Relaxed structures from a DFT study of an adlayer of NO on Si/Ti-terminated C54-TiSi2(131) (axes a < b < c)

They can include metastable forms and reference structures, such as a clean host or a free molecule. Learned potentials proposed many of the starting structures, and made any amorphous part.

A slab (NOSi48Ti24), relaxed in rev-vdW-DF2 with the first 36 atoms held:
74
Lattice="11.2998 0 0 -0.3276 9.7828 0 0 0 25" pbc="T T F"
Ti 2.534 0.134 6.02
Si -0.004 1.211 6
Si 8.731 2.317 6.04
Ti 6.192 3.394 6.02
Si 3.653 4.472 6
Si 1.088 5.578 6.04
Ti 9.849 6.655 6.02
Si 7.311 7.733 6
Si 4.746 8.839 6.04
Si 6.667 0.95 6.575
Si 4.103 2.057 6.615
Ti 1.564 3.134 6.596
Si 10.325 4.211 6.575
Si 7.76 5.317 6.615
Ti 5.221 6.395 6.596
Si 2.682 7.472 6.575
Si 0.117 8.578 6.615
Ti 8.879 9.656 6.596
Si 4.083 0.167 8.302
Si 1.518 1.274 8.342
Ti 10.279 2.351 8.322
Si 7.74 3.428 8.302
Si 5.175 4.535 8.342
Ti 2.636 5.612 8.322
Si 0.098 6.689 8.302
Si 8.832 7.796 8.342
Ti 6.294 8.873 8.322
Si 8.189 1.013 8.918
Ti 5.651 2.09 8.898
Si 3.112 3.168 8.878
Si 0.547 4.274 8.918
Ti 9.308 5.351 8.898
Si 6.769 6.428 8.878
Si 4.204 7.535 8.918
Ti 1.666 8.612 8.898
Si 10.427 9.69 8.878
Si 0.51 2.381 10.614
Si 4.166 5.656 10.624
Si 7.832 8.905 10.613
Si 5.586 0.243 10.662
Ti 3.035 1.324 10.664
Si 9.258 3.522 10.686
Ti 6.706 4.591 10.677
Si 1.614 6.777 10.679
Ti 10.361 7.846 10.675
Si 7.197 2.137 11.146
Ti 2.082 4.302 11.212
Si 10.885 5.416 11.178
Ti 5.737 7.557 11.219
Si 3.233 8.668 11.188
Ti 9.712 1.042 11.252
Si 4.583 3.27 11.251
Si 8.263 6.526 11.297
Si 0.619 9.781 11.292
Si 4.614 1.29 12.838
Ti 10.846 3.57 12.877
Si 8.342 4.56 12.925
Ti 3.163 6.797 12.89
Si 0.705 7.793 12.898
Si 9.339 8.947 12.945
Ti 7.13 0.322 12.958
Si 2.001 2.468 12.989
Si 5.64 5.71 12.969
Si 0.036 1.047 13.51
Si 8.957 2.166 13.49
Si 3.606 4.303 13.48
Ti 9.874 6.522 13.468
Si 7.275 7.549 13.491
Si 4.739 8.657 13.518
Ti 2.222 9.769 13.464
Ti 6.228 3.172 13.567
Si 1.125 5.381 13.551
N 7.517 1.629 14.405
O 6.816 2.511 15.242

A slab (NOSi48Ti24), relaxed in rev-vdW-DF2 with the first 36 atoms held:
74
Lattice="11.2998 0 0 -0.3276 9.7828 0 0 0 25" pbc="T T F"
Ti 2.534 0.134 6.02
Si -0.004 1.211 6
Si 8.731 2.317 6.04
Ti 6.192 3.394 6.02
Si 3.653 4.472 6
Si 1.088 5.578 6.04
Ti 9.849 6.655 6.02
Si 7.311 7.733 6
Si 4.746 8.839 6.04
Si 6.667 0.95 6.575
Si 4.103 2.057 6.615
Ti 1.564 3.134 6.596
Si 10.325 4.211 6.575
Si 7.76 5.317 6.615
Ti 5.221 6.395 6.596
Si 2.682 7.472 6.575
Si 0.117 8.578 6.615
Ti 8.879 9.656 6.596
Si 4.083 0.167 8.302
Si 1.518 1.274 8.342
Ti 10.279 2.351 8.322
Si 7.74 3.428 8.302
Si 5.175 4.535 8.342
Ti 2.636 5.612 8.322
Si 0.098 6.689 8.302
Si 8.832 7.796 8.342
Ti 6.294 8.873 8.322
Si 8.189 1.013 8.918
Ti 5.651 2.09 8.898
Si 3.112 3.168 8.878
Si 0.547 4.274 8.918
Ti 9.308 5.351 8.898
Si 6.769 6.428 8.878
Si 4.204 7.535 8.918
Ti 1.666 8.612 8.898
Si 10.427 9.69 8.878
Si 0.526 2.382 10.604
Si 4.166 5.646 10.619
Si 7.825 8.918 10.639
Si 5.587 0.237 10.656
Ti 3.043 1.319 10.663
Si 9.262 3.522 10.679
Ti 6.704 4.588 10.674
Si 1.604 6.777 10.677
Ti 10.36 7.854 10.669
Ti 9.736 1.046 11.233
Si 7.215 2.135 11.179
Ti 2.079 4.306 11.224
Si 10.878 5.426 11.177
Ti 5.737 7.55 11.214
Si 3.23 8.657 11.183
Si 0.952 0.002 11.292
Si 4.588 3.27 11.253
Si 8.261 6.528 11.277
Si 4.612 1.287 12.812
Ti 10.861 3.568 12.855
Si 8.336 4.551 12.915
Ti 3.141 6.776 12.874
Si 0.693 7.803 12.901
Si 9.379 8.979 12.946
Si 2.007 2.46 12.976
Si 5.611 5.701 12.96
Ti 7.107 0.365 13.112
Si 7.271 7.499 13.448
Si 0.032 1.074 13.534
Si 8.967 2.211 13.508
Ti 6.21 3.175 13.486
Si 3.622 4.302 13.508
Si 1.096 5.399 13.546
Ti 9.842 6.547 13.466
Si 4.698 8.618 13.481
Ti 2.225 9.771 13.462
N 7.518 1.942 14.489
O 7.254 0.642 14.999

A slab (N4O4Si48Ti24), relaxed in rev-vdW-DF2 with the first 36 atoms held:
80
Lattice="11.2998 0 0 -0.3276 9.7828 0 0 0 25" pbc="T T F"
Ti 2.534 0.134 6.02
Si -0.004 1.211 6
Si 8.731 2.317 6.04
Ti 6.192 3.394 6.02
Si 3.653 4.472 6
Si 1.088 5.578 6.04
Ti 9.849 6.655 6.02
Si 7.311 7.733 6
Si 4.746 8.839 6.04
Si 6.667 0.95 6.575
Si 4.103 2.057 6.615
Ti 1.564 3.134 6.596
Si 10.325 4.211 6.575
Si 7.76 5.317 6.615
Ti 5.221 6.395 6.596
Si 2.682 7.472 6.575
Si 0.117 8.578 6.615
Ti 8.879 9.656 6.596
Si 4.083 0.167 8.302
Si 1.518 1.274 8.342
Ti 10.279 2.351 8.322
Si 7.74 3.428 8.302
Si 5.175 4.535 8.342
Ti 2.636 5.612 8.322
Si 0.098 6.689 8.302
Si 8.832 7.796 8.342
Ti 6.294 8.873 8.322
Si 8.189 1.013 8.918
Ti 5.651 2.09 8.898
Si 3.112 3.168 8.878
Si 0.547 4.274 8.918
Ti 9.308 5.351 8.898
Si 6.769 6.428 8.878
Si 4.204 7.535 8.918
Ti 1.666 8.612 8.898
Si 10.427 9.69 8.878
Si 0.514 2.385 10.586
Si 9.219 3.504 10.648
Ti 6.686 4.588 10.641
Si 4.167 5.637 10.589
Si 1.633 6.729 10.614
Si 7.818 8.902 10.567
Si 5.58 0.237 10.658
Ti 3.057 1.335 10.661
Ti 10.356 7.863 10.724
Si 7.176 2.156 11.149
Si 10.839 5.403 11.129
Si 3.208 8.662 11.145
Ti 9.679 1.042 11.239
Si 0.948 0.01 11.286
Si 4.572 3.282 11.303
Ti 2.062 4.287 11.317
Si 8.213 6.527 11.28
Ti 5.726 7.556 11.265
Si 4.662 1.269 12.835
Si 8.232 4.533 12.841
Ti 7.246 0.335 12.919
Ti 10.837 3.646 12.918
Ti 3.226 6.864 12.942
Si 0.655 7.696 12.854
Si 5.711 5.656 12.976
Si 9.32 8.9 13.002
Si 2.21 2.414 13.109
Si 0.087 1.206 13.313
Si 8.919 2.245 13.496
Si 5.014 8.692 13.484
Ti 6.228 3.138 13.602
Si 3.718 4.323 13.583
Si 1.34 5.428 13.594
Ti 9.846 6.316 13.559
Si 7.352 7.51 13.55
Ti 2.257 9.63 13.622
N 10.504 9.568 14.237
N 7.546 1.592 14.426
N -0.128 4.849 14.443
N 3.612 8.121 14.429
O 0.419 8.722 14.362
O 6.803 2.434 15.262
O 10.421 5.704 15.255
O 2.988 9.022 15.28

A slab (N4O4Si48Ti24), relaxed in rev-vdW-DF2 with the first 36 atoms held:
80
Lattice="11.2998 0 0 -0.3276 9.7828 0 0 0 25" pbc="T T F"
Ti 2.534 0.134 6.02
Si -0.004 1.211 6
Si 8.731 2.317 6.04
Ti 6.192 3.394 6.02
Si 3.653 4.472 6
Si 1.088 5.578 6.04
Ti 9.849 6.655 6.02
Si 7.311 7.733 6
Si 4.746 8.839 6.04
Si 6.667 0.95 6.575
Si 4.103 2.057 6.615
Ti 1.564 3.134 6.596
Si 10.325 4.211 6.575
Si 7.76 5.317 6.615
Ti 5.221 6.395 6.596
Si 2.682 7.472 6.575
Si 0.117 8.578 6.615
Ti 8.879 9.656 6.596
Si 4.083 0.167 8.302
Si 1.518 1.274 8.342
Ti 10.279 2.351 8.322
Si 7.74 3.428 8.302
Si 5.175 4.535 8.342
Ti 2.636 5.612 8.322
Si 0.098 6.689 8.302
Si 8.832 7.796 8.342
Ti 6.294 8.873 8.322
Si 8.189 1.013 8.918
Ti 5.651 2.09 8.898
Si 3.112 3.168 8.878
Si 0.547 4.274 8.918
Ti 9.308 5.351 8.898
Si 6.769 6.428 8.878
Si 4.204 7.535 8.918
Ti 1.666 8.612 8.898
Si 10.427 9.69 8.878
Si 5.588 0.231 10.649
Ti 3.054 1.31 10.641
Si 0.519 2.394 10.601
Ti 6.691 4.579 10.62
Si 4.151 5.648 10.637
Si 1.596 6.757 10.629
Si 7.821 8.922 10.575
Si 9.223 3.497 10.662
Ti 10.377 7.84 10.695
Si 3.257 8.624 11.142
Si 7.18 2.142 11.162
Si 4.588 3.273 11.179
Si 10.815 5.395 11.164
Si 8.206 6.547 11.246
Ti 5.738 7.565 11.208
Si 0.657 9.764 11.182
Ti 9.72 1.035 11.333
Ti 2.028 4.329 11.348
Si 4.638 1.339 12.795
Si 8.208 4.566 12.811
Si 9.145 8.837 12.83
Si 5.687 5.641 12.882
Ti 7.162 0.341 12.967
Si 2.043 2.412 12.971
Ti 10.812 3.597 12.975
Si 0.561 7.873 12.988
Ti 3.232 6.876 13.057
Si -0.008 1.067 13.44
Si 4.802 8.752 13.44
Si 8.842 2.269 13.518
Si 7.166 7.525 13.535
Ti 2.27 9.744 13.509
Ti 6.202 3.165 13.564
Si 3.743 4.124 13.585
Si 1.129 5.522 13.605
Ti 9.715 6.423 13.596
N 0.372 9.356 14.244
N 7.46 1.627 14.451
N 10.988 4.926 14.453
N 2.717 5.366 14.461
O 3.329 6.53 14.962
O 1.421 9.459 15.179
O 6.72 2.503 15.267
O 10.187 5.723 15.283

A slab (N4O4Si48Ti24), relaxed in rev-vdW-DF2 with the first 36 atoms held:
80
Lattice="11.2998 0 0 -0.3276 9.7828 0 0 0 25" pbc="T T F"
Ti 2.534 0.134 6.02
Si -0.004 1.211 6
Si 8.731 2.317 6.04
Ti 6.192 3.394 6.02
Si 3.653 4.472 6
Si 1.088 5.578 6.04
Ti 9.849 6.655 6.02
Si 7.311 7.733 6
Si 4.746 8.839 6.04
Si 6.667 0.95 6.575
Si 4.103 2.057 6.615
Ti 1.564 3.134 6.596
Si 10.325 4.211 6.575
Si 7.76 5.317 6.615
Ti 5.221 6.395 6.596
Si 2.682 7.472 6.575
Si 0.117 8.578 6.615
Ti 8.879 9.656 6.596
Si 4.083 0.167 8.302
Si 1.518 1.274 8.342
Ti 10.279 2.351 8.322
Si 7.74 3.428 8.302
Si 5.175 4.535 8.342
Ti 2.636 5.612 8.322
Si 0.098 6.689 8.302
Si 8.832 7.796 8.342
Ti 6.294 8.873 8.322
Si 8.189 1.013 8.918
Ti 5.651 2.09 8.898
Si 3.112 3.168 8.878
Si 0.547 4.274 8.918
Ti 9.308 5.351 8.898
Si 6.769 6.428 8.878
Si 4.204 7.535 8.918
Ti 1.666 8.612 8.898
Si 10.427 9.69 8.878
Si 5.585 0.224 10.629
Ti 3.051 1.318 10.619
Si 4.163 5.648 10.583
Si 7.827 8.921 10.571
Si 0.497 2.396 10.671
Si 9.224 3.507 10.662
Ti 6.702 4.594 10.656
Si 1.589 6.754 10.65
Ti 10.354 7.837 10.662
Si 7.162 2.15 11.148
Si 3.205 8.658 11.126
Si 0.948 0.003 11.158
Si 10.847 5.369 11.179
Si 4.552 3.292 11.283
Ti 2.061 4.305 11.305
Si 8.218 6.56 11.261
Ti 5.718 7.562 11.258
Ti 9.68 1.061 11.369
Si 4.617 1.258 12.756
Si 0.616 7.854 12.831
Ti 7.159 0.288 12.917
Si 8.224 4.573 12.856
Ti 3.228 6.874 12.919
Si 2.18 2.375 12.994
Si 5.706 5.676 12.962
Si 9.312 8.887 12.974
Ti 10.879 3.572 13.159
Si 0.12 0.755 13.506
Si 8.687 2.253 13.526
Si 3.702 4.318 13.523
Si 1.311 5.544 13.521
Si 7.318 7.512 13.546
Si 4.969 8.683 13.522
Ti 2.266 9.68 13.534
Ti 6.157 3.151 13.579
Ti 9.868 6.428 13.585
N 7.274 1.537 14.409
N -0.087 5.053 14.447
N 3.536 8.116 14.42
N 11.19 2.14 14.583
O 9.83 2.63 14.79
O 2.829 9.018 15.224
O 6.531 2.354 15.26
O 10.453 5.859 15.293

A slab (N5O5Si48Ti24), relaxed in rev-vdW-DF2 with the first 36 atoms held:
82
Lattice="11.2998 0 0 -0.3276 9.7828 0 0 0 25" pbc="T T F"
Ti 2.534 0.134 6.02
Si -0.004 1.211 6
Si 8.731 2.317 6.04
Ti 6.192 3.394 6.02
Si 3.653 4.472 6
Si 1.088 5.578 6.04
Ti 9.849 6.655 6.02
Si 7.311 7.733 6
Si 4.746 8.839 6.04
Si 6.667 0.95 6.575
Si 4.103 2.057 6.615
Ti 1.564 3.134 6.596
Si 10.325 4.211 6.575
Si 7.76 5.317 6.615
Ti 5.221 6.395 6.596
Si 2.682 7.472 6.575
Si 0.117 8.578 6.615
Ti 8.879 9.656 6.596
Si 4.083 0.167 8.302
Si 1.518 1.274 8.342
Ti 10.279 2.351 8.322
Si 7.74 3.428 8.302
Si 5.175 4.535 8.342
Ti 2.636 5.612 8.322
Si 0.098 6.689 8.302
Si 8.832 7.796 8.342
Ti 6.294 8.873 8.322
Si 8.189 1.013 8.918
Ti 5.651 2.09 8.898
Si 3.112 3.168 8.878
Si 0.547 4.274 8.918
Ti 9.308 5.351 8.898
Si 6.769 6.428 8.878
Si 4.204 7.535 8.918
Ti 1.666 8.612 8.898
Si 10.427 9.69 8.878
Si 5.6 0.214 10.6
Si 0.502 2.375 10.564
Si 9.269 3.472 10.62
Si 4.175 5.639 10.56
Si 1.58 6.759 10.644
Ti 10.363 7.854 10.642
Si 7.833 8.902 10.588
Ti 3.026 1.341 10.707
Ti 6.718 4.608 10.729
Si 7.189 2.135 11.124
Si 10.843 5.41 11.144
Si 3.19 8.674 11.13
Ti 2.049 4.301 11.223
Si 0.901 0.007 11.286
Ti 9.713 1.027 11.309
Si 4.59 3.263 11.289
Si 8.261 6.536 11.3
Ti 5.698 7.564 11.279
Si 4.596 1.166 12.833
Si 0.631 7.793 12.832
Ti 7.179 0.39 12.928
Ti 10.897 3.603 12.927
Si 8.332 4.453 12.878
Ti 3.242 6.899 12.903
Si 1.986 2.366 12.986
Si 5.754 5.645 13.055
Si 9.511 8.925 13.084
Si 3.694 4.429 13.331
Si 7.412 7.745 13.342
Si 1.298 5.503 13.418
Si 9.009 2.16 13.545
Si 0.044 1.037 13.621
Ti 6.178 3.024 13.587
Ti 9.92 6.354 13.628
Si 4.958 8.745 13.58
Ti 2.207 9.569 13.567
N 3.138 3.015 14.259
N 6.894 6.326 14.3
N 7.573 1.601 14.441
O 4.357 2.17 14.36
N -0.006 4.846 14.431
O 8.101 5.468 14.403
N 3.538 8.089 14.447
O 6.897 2.474 15.274
O 10.648 5.729 15.281
O 2.77 8.926 15.258

A slab (N5O5Si48Ti24), relaxed in rev-vdW-DF2 with the first 36 atoms held:
82
Lattice="11.2998 0 0 -0.3276 9.7828 0 0 0 25" pbc="T T F"
Ti 2.534 0.134 6.02
Si -0.004 1.211 6
Si 8.731 2.317 6.04
Ti 6.192 3.394 6.02
Si 3.653 4.472 6
Si 1.088 5.578 6.04
Ti 9.849 6.655 6.02
Si 7.311 7.733 6
Si 4.746 8.839 6.04
Si 6.667 0.95 6.575
Si 4.103 2.057 6.615
Ti 1.564 3.134 6.596
Si 10.325 4.211 6.575
Si 7.76 5.317 6.615
Ti 5.221 6.395 6.596
Si 2.682 7.472 6.575
Si 0.117 8.578 6.615
Ti 8.879 9.656 6.596
Si 4.083 0.167 8.302
Si 1.518 1.274 8.342
Ti 10.279 2.351 8.322
Si 7.74 3.428 8.302
Si 5.175 4.535 8.342
Ti 2.636 5.612 8.322
Si 0.098 6.689 8.302
Si 8.832 7.796 8.342
Ti 6.294 8.873 8.322
Si 8.189 1.013 8.918
Ti 5.651 2.09 8.898
Si 3.112 3.168 8.878
Si 0.547 4.274 8.918
Ti 9.308 5.351 8.898
Si 6.769 6.428 8.878
Si 4.204 7.535 8.918
Ti 1.666 8.612 8.898
Si 10.427 9.69 8.878
Si 5.6 0.213 10.586
Si 0.483 2.41 10.65
Si 4.173 5.67 10.584
Si 1.579 6.754 10.632
Ti 10.354 7.832 10.62
Si 7.823 8.917 10.614
Ti 3.061 1.346 10.729
Si 9.207 3.5 10.663
Ti 6.708 4.601 10.676
Si 0.926 0.009 11.141
Si 7.164 2.124 11.112
Si 3.188 8.667 11.102
Si 10.844 5.364 11.2
Si 8.262 6.535 11.168
Ti 9.708 1.062 11.308
Si 4.61 3.29 11.266
Ti 2.045 4.311 11.267
Ti 5.712 7.586 11.334
Si 0.564 7.862 12.776
Si 4.688 1.206 12.871
Si 8.237 4.662 12.873
Ti 3.157 6.953 12.917
Si 9.351 8.876 12.88
Ti 7.222 0.309 12.999
Si 5.803 5.713 13.034
Si 2.107 2.406 13.07
Ti 10.848 3.551 13.216
Si 3.712 4.523 13.299
Si 8.571 2.31 13.39
Ti 6.158 3.235 13.405
Si 0.071 0.798 13.496
Si 1.241 5.582 13.48
Ti 2.17 9.649 13.464
Ti 9.901 6.433 13.576
Si 7.49 7.418 13.64
Si 4.872 8.717 13.616
N 3.299 3.112 14.301
O 4.573 2.282 14.369
N 3.401 8.193 14.444
N -0.088 5.04 14.489
N 6.449 8.638 14.494
N 11.006 2.105 14.632
O 9.662 2.628 14.744
O 7.345 0.062 14.938
O 2.597 9.064 15.206
O 10.454 5.889 15.307

A slab (N5O5Si48Ti24), relaxed in rev-vdW-DF2 with the first 36 atoms held:
82
Lattice="11.2998 0 0 -0.3276 9.7828 0 0 0 25" pbc="T T F"
Ti 2.534 0.134 6.02
Si -0.004 1.211 6
Si 8.731 2.317 6.04
Ti 6.192 3.394 6.02
Si 3.653 4.472 6
Si 1.088 5.578 6.04
Ti 9.849 6.655 6.02
Si 7.311 7.733 6
Si 4.746 8.839 6.04
Si 6.667 0.95 6.575
Si 4.103 2.057 6.615
Ti 1.564 3.134 6.596
Si 10.325 4.211 6.575
Si 7.76 5.317 6.615
Ti 5.221 6.395 6.596
Si 2.682 7.472 6.575
Si 0.117 8.578 6.615
Ti 8.879 9.656 6.596
Si 4.083 0.167 8.302
Si 1.518 1.274 8.342
Ti 10.279 2.351 8.322
Si 7.74 3.428 8.302
Si 5.175 4.535 8.342
Ti 2.636 5.612 8.322
Si 0.098 6.689 8.302
Si 8.832 7.796 8.342
Ti 6.294 8.873 8.322
Si 8.189 1.013 8.918
Ti 5.651 2.09 8.898
Si 3.112 3.168 8.878
Si 0.547 4.274 8.918
Ti 9.308 5.351 8.898
Si 6.769 6.428 8.878
Si 4.204 7.535 8.918
Ti 1.666 8.612 8.898
Si 10.427 9.69 8.878
Si 5.58 0.213 10.618
Si 0.487 2.386 10.551
Si 9.236 3.482 10.618
Si 4.16 5.647 10.564
Si 7.826 8.91 10.598
Ti 3.054 1.321 10.669
Ti 6.728 4.588 10.675
Si 1.577 6.757 10.677
Ti 10.37 7.849 10.671
Si 7.195 2.111 11.121
Si 10.849 5.372 11.101
Si 0.939 0.023 11.215
Si 4.649 3.237 11.15
Si 8.298 6.507 11.157
Si 3.174 8.662 11.183
Ti 9.699 1.065 11.288
Ti 2.082 4.302 11.269
Ti 5.724 7.573 11.333
Si 1.796 2.337 12.735
Si 5.482 5.585 12.807
Si 4.569 1.34 12.908
Si 8.237 4.635 12.944
Si 0.658 7.891 12.903
Si 9.249 8.925 12.903
Ti 7.133 0.359 13.015
Ti 10.78 3.607 12.998
Ti 3.169 6.845 13.032
Ti 2.45 0.036 13.497
Si 8.614 2.283 13.536
Ti 6.122 3.21 13.49
Si 3.525 4.155 13.472
Si 0.978 5.527 13.462
Ti 9.84 6.508 13.473
Si 7.237 7.481 13.495
Si 11.267 0.798 13.641
Si 4.593 8.804 13.581
N 4.263 2.691 14.287
N 7.991 6.013 14.289
N 10.226 2.122 14.384
N 2.542 5.356 14.412
N 6.217 8.667 14.434
O 7.136 0.044 14.949
O 10.85 3.255 14.918
O 3.138 6.497 14.962
O 5.358 2.88 15.188
O 9.095 6.181 15.178

A slab (N5O5Si48Ti24), relaxed in rev-vdW-DF2 with the first 36 atoms held:
82
Lattice="11.2998 0 0 -0.3276 9.7828 0 0 0 25" pbc="T T F"
Ti 2.534 0.134 6.02
Si -0.004 1.211 6
Si 8.731 2.317 6.04
Ti 6.192 3.394 6.02
Si 3.653 4.472 6
Si 1.088 5.578 6.04
Ti 9.849 6.655 6.02
Si 7.311 7.733 6
Si 4.746 8.839 6.04
Si 6.667 0.95 6.575
Si 4.103 2.057 6.615
Ti 1.564 3.134 6.596
Si 10.325 4.211 6.575
Si 7.76 5.317 6.615
Ti 5.221 6.395 6.596
Si 2.682 7.472 6.575
Si 0.117 8.578 6.615
Ti 8.879 9.656 6.596
Si 4.083 0.167 8.302
Si 1.518 1.274 8.342
Ti 10.279 2.351 8.322
Si 7.74 3.428 8.302
Si 5.175 4.535 8.342
Ti 2.636 5.612 8.322
Si 0.098 6.689 8.302
Si 8.832 7.796 8.342
Ti 6.294 8.873 8.322
Si 8.189 1.013 8.918
Ti 5.651 2.09 8.898
Si 3.112 3.168 8.878
Si 0.547 4.274 8.918
Ti 9.308 5.351 8.898
Si 6.769 6.428 8.878
Si 4.204 7.535 8.918
Ti 1.666 8.612 8.898
Si 10.427 9.69 8.878
Si 5.587 0.22 10.587
Ti 6.711 4.588 10.645
Si 4.184 5.653 10.594
Si 1.591 6.753 10.647
Ti 10.363 7.836 10.624
Si 7.825 8.925 10.61
Ti 3.063 1.314 10.661
Si 0.495 2.415 10.66
Si 9.208 3.501 10.662
Si 0.93 0.021 11.13
Si 7.136 2.121 11.127
Si 8.26 6.534 11.143
Si 3.192 8.657 11.135
Si 10.842 5.366 11.193
Ti 9.701 1.07 11.303
Si 4.606 3.264 11.289
Ti 2.064 4.31 11.328
Ti 5.714 7.6 11.305
Si 0.581 7.885 12.791
Si 4.613 1.269 12.94
Si 2.045 2.362 12.935
Si 8.214 4.681 12.863
Si 5.714 5.716 12.928
Ti 3.206 6.889 12.946
Si 9.331 8.883 12.883
Ti 7.223 0.303 12.994
Ti 10.81 3.573 13.198
Si 8.567 2.319 13.403
Si 0.033 0.799 13.48
Ti 6.14 3.26 13.469
Si 3.64 4.388 13.457
Si 1.216 5.604 13.485
Ti 9.89 6.449 13.544
Ti 2.15 9.706 13.513
Si 7.453 7.386 13.553
Si 4.86 8.746 13.596
N 3.396 8.191 14.432
N 4.966 2.084 14.533
N -0.121 5.061 14.478
N 6.452 8.603 14.453
N 11.02 2.125 14.607
O 9.668 2.634 14.745
O 4.484 3.523 14.726
O 7.059 9.778 14.918
O 2.595 9.023 15.221
O 10.412 5.911 15.287

A slab (N6O6Si48Ti24), relaxed in rev-vdW-DF2 with the first 36 atoms held:
84
Lattice="11.2998 0 0 -0.3276 9.7828 0 0 0 25" pbc="T T F"
Ti 2.534 0.134 6.02
Si -0.004 1.211 6
Si 8.731 2.317 6.04
Ti 6.192 3.394 6.02
Si 3.653 4.472 6
Si 1.088 5.578 6.04
Ti 9.849 6.655 6.02
Si 7.311 7.733 6
Si 4.746 8.839 6.04
Si 6.667 0.95 6.575
Si 4.103 2.057 6.615
Ti 1.564 3.134 6.596
Si 10.325 4.211 6.575
Si 7.76 5.317 6.615
Ti 5.221 6.395 6.596
Si 2.682 7.472 6.575
Si 0.117 8.578 6.615
Ti 8.879 9.656 6.596
Si 4.083 0.167 8.302
Si 1.518 1.274 8.342
Ti 10.279 2.351 8.322
Si 7.74 3.428 8.302
Si 5.175 4.535 8.342
Ti 2.636 5.612 8.322
Si 0.098 6.689 8.302
Si 8.832 7.796 8.342
Ti 6.294 8.873 8.322
Si 8.189 1.013 8.918
Ti 5.651 2.09 8.898
Si 3.112 3.168 8.878
Si 0.547 4.274 8.918
Ti 9.308 5.351 8.898
Si 6.769 6.428 8.878
Si 4.204 7.535 8.918
Ti 1.666 8.612 8.898
Si 10.427 9.69 8.878
Si 5.58 0.222 10.632
Si 0.496 2.377 10.555
Si 9.238 3.483 10.632
Si 4.154 5.638 10.555
Si 1.595 6.744 10.632
Si 7.811 8.899 10.555
Ti 3.06 1.327 10.677
Ti 6.718 4.588 10.677
Ti 10.375 7.85 10.677
Si 7.194 2.119 11.133
Si 10.851 5.38 11.134
Si 3.209 8.64 11.134
Si 4.641 3.239 11.162
Si 8.299 6.499 11.161
Si 0.656 9.76 11.162
Ti 9.704 1.051 11.318
Ti 2.062 4.312 11.319
Ti 5.72 7.573 11.319
Si 1.796 2.324 12.784
Si 5.454 5.585 12.783
Si 9.113 8.847 12.785
Si 4.57 1.359 12.948
Si 8.226 4.62 12.948
Ti 7.125 0.366 13.027
Ti 10.782 3.627 13.027
Ti 3.14 6.887 13.028
Si 0.583 7.882 12.95
Si 11.16 0.915 13.512
Ti 6.12 3.222 13.49
Si 3.517 4.176 13.511
Ti 9.777 6.483 13.49
Si 7.176 7.437 13.509
Ti 2.135 9.744 13.489
Si 8.591 2.293 13.574
Si 0.948 5.555 13.574
Si 4.606 8.815 13.574
N 4.28 2.722 14.308
N 7.937 5.983 14.307
N 0.296 9.244 14.31
N 10.197 2.138 14.444
N 2.553 5.398 14.443
N 6.212 8.659 14.442
O 7.157 0.023 14.952
O 10.815 3.285 14.952
O 3.173 6.544 14.952
O 5.372 2.917 15.2
O 9.029 6.176 15.2
O 1.389 9.439 15.201

A slab (N6O6Si48Ti24), relaxed in rev-vdW-DF2 with the first 36 atoms held:
84
Lattice="11.2998 0 0 -0.3276 9.7828 0 0 0 25" pbc="T T F"
Ti 2.534 0.134 6.02
Si -0.004 1.211 6
Si 8.731 2.317 6.04
Ti 6.192 3.394 6.02
Si 3.653 4.472 6
Si 1.088 5.578 6.04
Ti 9.849 6.655 6.02
Si 7.311 7.733 6
Si 4.746 8.839 6.04
Si 6.667 0.95 6.575
Si 4.103 2.057 6.615
Ti 1.564 3.134 6.596
Si 10.325 4.211 6.575
Si 7.76 5.317 6.615
Ti 5.221 6.395 6.596
Si 2.682 7.472 6.575
Si 0.117 8.578 6.615
Ti 8.879 9.656 6.596
Si 4.083 0.167 8.302
Si 1.518 1.274 8.342
Ti 10.279 2.351 8.322
Si 7.74 3.428 8.302
Si 5.175 4.535 8.342
Ti 2.636 5.612 8.322
Si 0.098 6.689 8.302
Si 8.832 7.796 8.342
Ti 6.294 8.873 8.322
Si 8.189 1.013 8.918
Ti 5.651 2.09 8.898
Si 3.112 3.168 8.878
Si 0.547 4.274 8.918
Ti 9.308 5.351 8.898
Si 6.769 6.428 8.878
Si 4.204 7.535 8.918
Ti 1.666 8.612 8.898
Si 10.427 9.69 8.878
Si 5.573 0.215 10.611
Ti 3.082 1.319 10.641
Si 0.493 2.395 10.59
Ti 6.709 4.579 10.626
Si 4.166 5.644 10.599
Si 1.595 6.737 10.608
Si 7.808 8.921 10.567
Si 9.216 3.492 10.657
Ti 10.375 7.835 10.702
Si 7.171 2.102 11.095
Si 3.202 8.635 11.112
Si 0.981 0.009 11.172
Si 4.631 3.254 11.154
Si 10.812 5.356 11.215
Si 8.231 6.543 11.176
Ti 5.71 7.59 11.289
Ti 9.712 1.054 11.358
Ti 2.056 4.328 11.376
Si 1.86 2.3 12.794
Si 8.19 4.633 12.826
Si 9.091 8.817 12.786
Si 4.576 1.356 12.908
Si 5.662 5.653 12.882
Si 0.619 7.781 12.901
Ti 7.113 0.318 12.98
Ti 3.232 6.888 13
Ti 10.766 3.58 13.269
Si 8.543 2.289 13.445
Si 11.196 0.787 13.517
Ti 6.156 3.24 13.46
Si 3.656 4.187 13.481
Si 4.632 8.822 13.548
Ti 2.124 9.731 13.484
Si 1.148 5.551 13.648
Ti 9.743 6.443 13.568
Si 7.275 7.363 13.653
N 4.323 2.687 14.29
N 0.334 9.075 14.258
N 6.224 8.666 14.415
N 11.016 5.09 14.539
N 2.756 5.394 14.467
N 11.009 2.128 14.638
O 9.632 2.615 14.79
O 7.169 0.029 14.917
O 3.382 6.567 14.921
O 5.442 2.859 15.165
O 1.402 9.262 15.171
O 10.187 5.91 15.32
